Relaxed structures: Cmcm TiSi2(010) on Fm-3m TiC(100)

4 cells of TiSi2(010) on 5 of TiC(100), with [001] along [01-3]; the film is strained by −2.9% and −4.0% in the plane and +2.0% along its normal. The learned potential PET-MAD placed the film on the substrate, for up to three pairs of terminations. DFT then relaxed up to 6 Å on each side of the interface, with the rest of the substrate held and the rest of the film rigid, and the same atoms of each slab alone.

The interface (30 C, 32 Si and 46 Ti atoms), relaxed in r2SCAN+rVV10:
108
Lattice="3.0589 6.1178 0 -6.1178 3.0589 0 0 0 38.4" pbc="T T F"
C -0.001 0 6.824
C -3.06 3.059 6.824
C -0.001 3.059 6.824
C -3.06 6.118 6.824
C -0.001 6.118 6.824
Ti -1.531 1.53 6.925
Ti -4.59 4.589 6.925
Ti -1.531 4.589 6.925
Ti 1.528 4.589 6.925
Ti -1.531 7.648 6.925
Ti -0.001 0.002 9.014
C -1.531 1.529 8.998
Ti -3.06 3.061 9.014
Ti -0.001 3.061 9.014
C -4.59 4.588 8.998
C -1.531 4.588 8.998
C 1.528 4.588 8.998
Ti -3.06 6.12 9.014
Ti -0.001 6.12 9.014
C -1.531 7.647 8.998
Ti -1.531 1.532 11.159
C -3.059 3.058 11.151
C 0 3.058 11.151
Ti -4.589 4.591 11.159
Ti -1.531 4.591 11.159
Ti 1.528 4.591 11.159
C -3.059 6.117 11.151
C 0 6.117 11.151
C 3.059 6.117 11.151
Ti -1.53 7.65 11.159
Ti 0 0.003 13.298
C -1.534 1.53 13.33
Ti -3.059 3.06 13.305
Ti -0.001 3.058 13.298
C -4.585 4.591 13.33
C -1.529 4.585 13.33
C 1.53 4.59 13.296
Ti -3.058 6.12 13.299
Ti -0.002 6.119 13.299
C -1.531 7.653 13.329
Ti -1.552 1.54 15.449
Ti -4.565 4.581 15.448
Ti -1.539 4.569 15.449
Ti 1.528 4.59 15.416
Ti -1.518 7.669 15.449
C 0.006 0.024 15.476
C -0.006 3.038 15.478
C -3.058 3.06 15.534
C -3.035 6.113 15.475
C -0.024 6.125 15.476
C 1.531 4.589 17.435
Ti -0.045 0.031 17.514
Ti 0.047 3.027 17.519
Ti -0.034 6.07 17.521
Ti -3.026 6.17 17.517
Ti -3.058 3.062 17.702
C -1.58 1.474 17.789
C -1.478 4.537 17.79
C -4.535 4.645 17.789
C -1.581 7.704 17.782
Si 1.54 4.593 19.288
Ti 0.868 6.97 19.948
Ti -0.824 3.921 19.967
Ti -3.896 5.28 19.955
Ti -2.212 8.33 19.961
Si 0.014 1.538 20.639
Si -3.047 3.064 20.587
Si -1.514 6.127 20.623
Si 0.862 3.268 21.907
Si 2.224 5.926 21.907
Si -2.3 4.575 22.183
Si -0.733 7.677 22.186
Ti -1.454 2.272 22.791
Ti -4.637 3.863 22.79
Ti -0.02 5.383 22.857
Ti -3.011 6.87 22.858
Si 0.014 1.538 24.829
Si -3.045 3.067 24.825
Si -0.748 3.826 24.827
Si 1.543 4.597 24.833
Si -3.817 5.358 24.828
Si 0.785 6.895 24.828
Si -2.283 8.427 24.827
Si -1.516 6.127 24.852
Ti 0.779 3.068 26.854
Ti -2.28 4.597 26.854
Ti 2.308 6.127 26.854
Ti -0.751 7.656 26.854
Si -1.516 2.303 27.513
Si -4.574 3.833 27.513
Si 0.014 5.362 27.513
Si -3.045 6.891 27.513
Si -0.752 3.83 29.154
Si -3.81 5.36 29.154
Si 0.778 6.889 29.154
Si -2.281 8.419 29.154
Ti 0.015 1.536 29.696
Ti -3.044 3.065 29.696
Ti 1.544 4.595 29.696
Ti -1.515 6.124 29.696
Si -1.514 2.301 31.76
Si 0.785 3.066 31.76
Si -4.573 3.831 31.76
Si -2.274 4.595 31.76
Si 0.015 5.36 31.76
Si 2.314 6.125 31.76
Si -3.044 6.89 31.76
Si -0.745 7.654 31.76

The strained slab of Cmcm TiSi2(010) alone (32 Si and 16 Ti atoms), relaxed in r2SCAN+rVV10:
48
Lattice="3.0589 6.1178 0 -6.1178 3.0589 0 0 0 25.92" pbc="T T F"
Si 1.545 4.601 6.641
Si -3.043 3.072 7.313
Ti -0.667 3.863 7.561
Ti -3.836 5.448 7.561
Ti 0.808 6.813 7.561
Ti -2.361 8.398 7.561
Si -1.514 6.13 8.135
Si 0.016 1.542 8.188
Si 0.881 3.273 9.502
Si -2.357 4.445 9.494
Si 2.209 5.928 9.501
Si -0.671 7.816 9.494
Ti -1.413 2.256 10.351
Ti -4.673 3.886 10.351
Ti -0.096 5.421 10.374
Ti -2.932 6.839 10.374
Si 0.016 1.542 12.399
Si -3.043 3.071 12.364
Si -0.75 3.835 12.358
Si 1.545 4.601 12.357
Si -3.808 5.364 12.358
Si -1.514 6.13 12.396
Si 0.78 6.896 12.358
Si -2.277 8.425 12.358
Ti 0.78 3.071 14.397
Ti -2.279 4.601 14.397
Ti 2.31 6.13 14.397
Ti -0.749 7.66 14.397
Si -1.514 2.307 15.057
Si -4.573 3.836 15.057
Si 0.016 5.365 15.057
Si -3.043 6.895 15.057
Si -0.75 3.834 16.697
Si -3.809 5.363 16.697
Si 0.78 6.893 16.697
Si -2.279 8.422 16.697
Ti 0.017 1.539 17.239
Ti -3.042 3.069 17.239
Ti 1.546 4.598 17.239
Ti -1.513 6.128 17.239
Si -1.512 2.305 19.304
Si 0.787 3.069 19.303
Si -4.571 3.834 19.304
Si -2.272 4.598 19.303
Si 0.017 5.364 19.304
Si 2.316 6.128 19.303
Si -3.042 6.893 19.304
Si -0.743 7.657 19.303

The interface (30 C, 32 Si and 46 Ti atoms), relaxed in r2SCAN+rVV10:
108
Lattice="3.0589 6.1178 0 -6.1178 3.0589 0 0 0 38.4" pbc="T T F"
C -0.001 0 6.772
C -3.06 3.059 6.772
C -0.001 3.059 6.772
C -3.06 6.118 6.772
C -0.001 6.118 6.772
Ti -1.531 1.53 6.873
Ti -4.59 4.589 6.873
Ti -1.531 4.589 6.873
Ti 1.528 4.589 6.873
Ti -1.531 7.648 6.873
C -1.531 1.529 8.946
C -4.59 4.588 8.946
C -1.531 4.588 8.946
C 1.528 4.588 8.946
C -1.531 7.647 8.946
Ti -0.001 0.002 8.962
Ti -3.06 3.061 8.962
Ti -0.001 3.061 8.962
Ti -3.06 6.12 8.962
Ti -0.001 6.12 8.962
Ti -1.531 1.532 11.107
C -3.059 3.058 11.099
C 0 3.058 11.099
Ti -4.589 4.591 11.107
Ti -1.531 4.591 11.107
Ti 1.528 4.591 11.107
C -3.059 6.117 11.099
C 0 6.117 11.099
C 3.059 6.117 11.099
Ti -1.53 7.65 11.107
Ti -0.001 0.001 13.248
Ti -3.061 3.061 13.243
Ti -0.001 3.058 13.242
Ti -3.058 6.121 13.242
Ti 0.001 6.117 13.243
C -1.529 1.528 13.282
C -4.591 4.588 13.282
C -1.53 4.589 13.251
C 1.531 4.591 13.282
C -1.532 7.651 13.282
Ti -1.525 1.513 15.385
C 0.004 3.042 15.414
C -3.077 3.055 15.413
Ti -4.606 4.584 15.384
Ti -1.53 4.588 15.354
Ti 1.546 4.594 15.386
C -3.064 6.135 15.414
C 0.017 6.123 15.413
Ti -1.534 7.665 15.386
C 0 0.001 15.504
Ti -3.033 3.102 17.45
Ti -0.043 3.086 17.45
Ti -3.015 6.093 17.449
Ti -0.027 6.074 17.448
C -1.53 4.588 17.45
Ti -0.001 0 17.676
C -1.556 1.575 17.803
C -4.542 4.614 17.803
C 1.484 4.565 17.796
C -1.505 7.602 17.798
Si -1.528 4.585 19.318
Si -3.052 1.527 19.427
Si -4.585 6.11 19.428
Ti -0.799 2.276 20.204
Ti -3.835 3.86 20.206
Ti 0.783 5.306 20.201
Ti -2.25 6.893 20.202
Si -3.056 9.172 20.302
Si -2.29 3.059 22.185
Si -0.004 3.82 22.189
Si -5.334 4.595 22.247
Si 2.284 4.573 22.246
Si -3.046 5.348 22.188
Si -0.76 6.109 22.184
Si -1.536 0.772 22.251
Si -1.514 8.396 22.252
Ti -1.525 4.584 24.245
Ti -4.584 6.114 24.27
Ti 0.004 7.643 24.269
Ti -3.055 9.172 24.258
Si -0.761 2.29 24.864
Si -3.82 3.819 24.864
Si 0.769 5.349 24.864
Si -2.29 6.878 24.864
Si 0.006 3.818 26.478
Si -3.053 5.348 26.478
Si 1.535 6.877 26.478
Si -1.524 8.406 26.478
Ti -2.287 3.053 27.083
Ti -5.346 4.583 27.083
Ti -0.758 6.112 27.083
Ti -3.817 7.641 27.083
Si -0.756 2.288 29.102
Si -3.815 3.818 29.102
Si -1.522 4.583 29.096
Si 0.773 5.347 29.102
Si -4.581 6.112 29.096
Si -2.286 6.877 29.102
Si 0.008 7.642 29.096
Si -3.051 9.171 29.096
Ti 0.005 3.815 31.072
Ti -3.054 5.345 31.072
Ti 1.534 6.874 31.072
Ti -1.525 8.404 31.072
Si -2.29 3.051 31.744
Si -5.349 4.58 31.744
Si -0.76 6.11 31.744
Si -3.819 7.639 31.744

The strained slab of Cmcm TiSi2(010) alone (32 Si and 16 Ti atoms), relaxed in r2SCAN+rVV10:
48
Lattice="3.0589 6.1178 0 -6.1178 3.0589 0 0 0 25.6" pbc="T T F"
Si -1.524 4.581 6.837
Si -4.583 6.111 6.84
Si 0.006 7.64 6.838
Si -3.053 9.17 6.841
Ti -0.759 2.287 7.36
Ti -3.817 3.816 7.36
Ti 0.77 5.346 7.36
Ti -2.288 6.875 7.36
Si -5.347 4.581 9.349
Si -0.759 6.11 9.35
Si -3.818 7.64 9.349
Si -2.288 3.052 9.35
Si 0.005 3.816 9.353
Si -3.053 5.346 9.353
Si 1.535 6.876 9.353
Si -1.524 8.405 9.353
Ti -1.525 4.582 11.374
Ti -4.583 6.111 11.374
Ti 0.005 7.641 11.374
Ti -3.054 9.17 11.374
Si -0.76 2.288 12.002
Si -3.819 3.817 12.002
Si 0.769 5.347 12.002
Si -2.29 6.876 12.002
Si 0.006 3.816 13.616
Si -3.053 5.345 13.616
Si 1.536 6.875 13.616
Si -1.523 8.404 13.616
Ti -2.287 3.051 14.221
Ti -5.345 4.58 14.221
Ti -0.757 6.11 14.221
Ti -3.816 7.639 14.221
Si -0.756 2.286 16.24
Si -3.815 3.816 16.24
Si -1.521 4.581 16.234
Si 0.774 5.345 16.24
Si -4.58 6.11 16.234
Si -2.285 6.874 16.24
Si 0.008 7.639 16.234
Si -3.051 9.169 16.234
Ti 0.005 3.813 18.21
Ti -3.054 5.342 18.21
Ti 1.535 6.872 18.21
Ti -1.524 8.401 18.21
Si -2.289 3.048 18.882
Si -5.348 4.578 18.882
Si -0.76 6.107 18.882
Si -3.819 7.637 18.882

The interface (30 C, 32 Si and 46 Ti atoms), relaxed in r2SCAN+rVV10:
108
Lattice="3.0589 6.1178 0 -6.1178 3.0589 0 0 0 38.4" pbc="T T F"
C -0.001 0 6.828
C -3.06 3.059 6.828
C -0.001 3.059 6.828
C -3.06 6.118 6.828
C -0.001 6.118 6.828
Ti -1.531 1.53 6.929
Ti -4.59 4.589 6.929
Ti -1.531 4.589 6.929
Ti 1.528 4.589 6.929
Ti -1.531 7.648 6.929
Ti -0.001 0.002 9.018
C -1.531 1.529 9.002
Ti -3.06 3.061 9.018
Ti -0.001 3.061 9.018
C -4.59 4.588 9.002
C -1.531 4.588 9.002
C 1.528 4.588 9.002
Ti -3.06 6.12 9.018
Ti -0.001 6.12 9.018
C -1.531 7.647 9.002
Ti -1.531 1.532 11.163
C -3.059 3.058 11.155
C 0 3.058 11.155
Ti -4.589 4.591 11.163
Ti -1.531 4.591 11.163
Ti 1.528 4.591 11.163
C -3.059 6.117 11.155
C 0 6.117 11.155
C 3.059 6.117 11.155
Ti -1.53 7.65 11.163
Ti -0.002 0.002 13.302
C -1.53 1.528 13.329
Ti -3.06 3.058 13.302
Ti 0 3.061 13.302
C -4.589 4.589 13.322
C -1.53 4.592 13.329
C 1.527 4.589 13.329
Ti -3.058 6.118 13.302
Ti -0.001 6.119 13.3
C -1.528 7.648 13.329
Ti -1.532 1.536 15.438
Ti -4.589 4.589 15.425
Ti -1.527 4.582 15.438
Ti 1.535 4.591 15.438
Ti -1.536 7.646 15.438
C -3.056 3.062 15.492
C -0.003 3.057 15.492
C -3.06 6.122 15.493
C 0 6.118 15.485
C -3.059 9.174 15.493
Ti 0 6.118 17.51
Ti 0.022 3.016 17.552
Ti -6.079 3.079 17.551
Ti -3.08 3.102 17.551
Ti -3.099 6.099 17.551
C -1.538 1.517 17.709
C -4.588 4.589 17.651
C -1.521 4.602 17.707
C 1.517 4.594 17.704
C -1.517 7.643 17.699
Si -1.634 1.427 19.566
Si -1.426 4.682 19.564
Si 1.433 4.668 19.563
Si -1.433 7.569 19.555
Si 0.189 2.737 20.416
Si -5.827 3.236 20.446
Si -3.251 3.383 20.417
Si -3.334 5.947 20.449
Ti -0.011 6.121 21.237
Ti -1.531 3.062 22.344
Ti -4.589 4.591 22.325
Ti -3.06 7.651 22.393
Si -0.922 0.738 22.877
Si -3.769 2.147 22.867
Si 0.708 3.977 22.865
Si -2.14 5.385 22.879
Si -0.012 2.309 24.417
Si -3.048 3.813 24.419
Si 1.524 5.361 24.6
Si -1.525 6.879 24.602
Ti -2.295 1.531 25.155
Ti -5.353 3.061 25.155
Ti -0.765 4.59 25.155
Ti -3.824 6.12 25.155
Si -0.765 0.767 27.149
Si -3.824 2.296 27.149
Si 0.764 3.826 27.149
Si -2.295 5.355 27.149
Si -1.53 3.06 27.161
Si -4.588 4.59 27.161
Si 0 6.119 27.161
Si -3.059 7.649 27.161
Ti -0.001 2.295 29.114
Ti -3.06 3.824 29.114
Ti 1.528 5.353 29.114
Ti -1.53 6.883 29.114
Si -2.295 1.531 29.869
Si -5.354 3.06 29.869
Si -0.766 4.59 29.869
Si -3.825 6.119 29.869
Si -1.531 3.062 31.61
Si -4.59 4.592 31.61
Si -0.002 6.121 31.61
Si -3.061 7.651 31.61
Ti -0.766 0.766 31.845
Ti -3.825 2.296 31.845
Ti 0.763 3.825 31.845
Ti -2.295 5.354 31.845

The strained slab of Cmcm TiSi2(010) alone (32 Si and 16 Ti atoms), relaxed in r2SCAN+rVV10:
48
Lattice="3.0589 6.1178 0 -6.1178 3.0589 0 0 0 25.6" pbc="T T F"
Si -2.288 1.533 6.909
Si -5.347 3.062 6.908
Si -0.758 4.592 6.908
Si -3.817 6.121 6.908
Si 0.006 2.298 6.965
Si -3.053 3.828 6.963
Si 1.536 5.357 6.963
Si -1.523 6.886 6.965
Ti -1.524 3.062 9.116
Ti -4.583 4.592 9.116
Ti 0.005 6.121 9.116
Ti -3.054 7.651 9.116
Si -0.76 0.768 9.566
Si -3.819 2.297 9.566
Si 0.77 3.827 9.566
Si -2.289 5.356 9.566
Si 0.005 2.297 11.223
Si -3.054 3.827 11.223
Si 1.534 5.356 11.223
Si -1.525 6.885 11.223
Ti -2.289 1.532 11.906
Ti -5.348 3.062 11.906
Ti -0.76 4.591 11.906
Ti -3.819 6.121 11.906
Si -0.76 0.767 13.9
Si -3.819 2.297 13.9
Si -1.525 3.061 13.911
Si 0.769 3.826 13.9
Si -4.583 4.591 13.911
Si -2.29 5.356 13.9
Si 0.005 6.12 13.911
Si -3.054 7.65 13.911
Ti 0.004 2.295 15.865
Ti -3.055 3.825 15.865
Ti 1.533 5.354 15.865
Ti -1.526 6.884 15.865
Si -2.29 1.532 16.619
Si -5.349 3.061 16.619
Si -0.761 4.59 16.619
Si -3.82 6.12 16.619
Si -1.526 3.063 18.36
Si -4.585 4.593 18.36
Si 0.003 6.122 18.36
Si -3.056 7.651 18.36
Ti -0.761 0.767 18.595
Ti -3.82 2.297 18.595
Ti 0.769 3.826 18.595
Ti -2.29 5.355 18.595
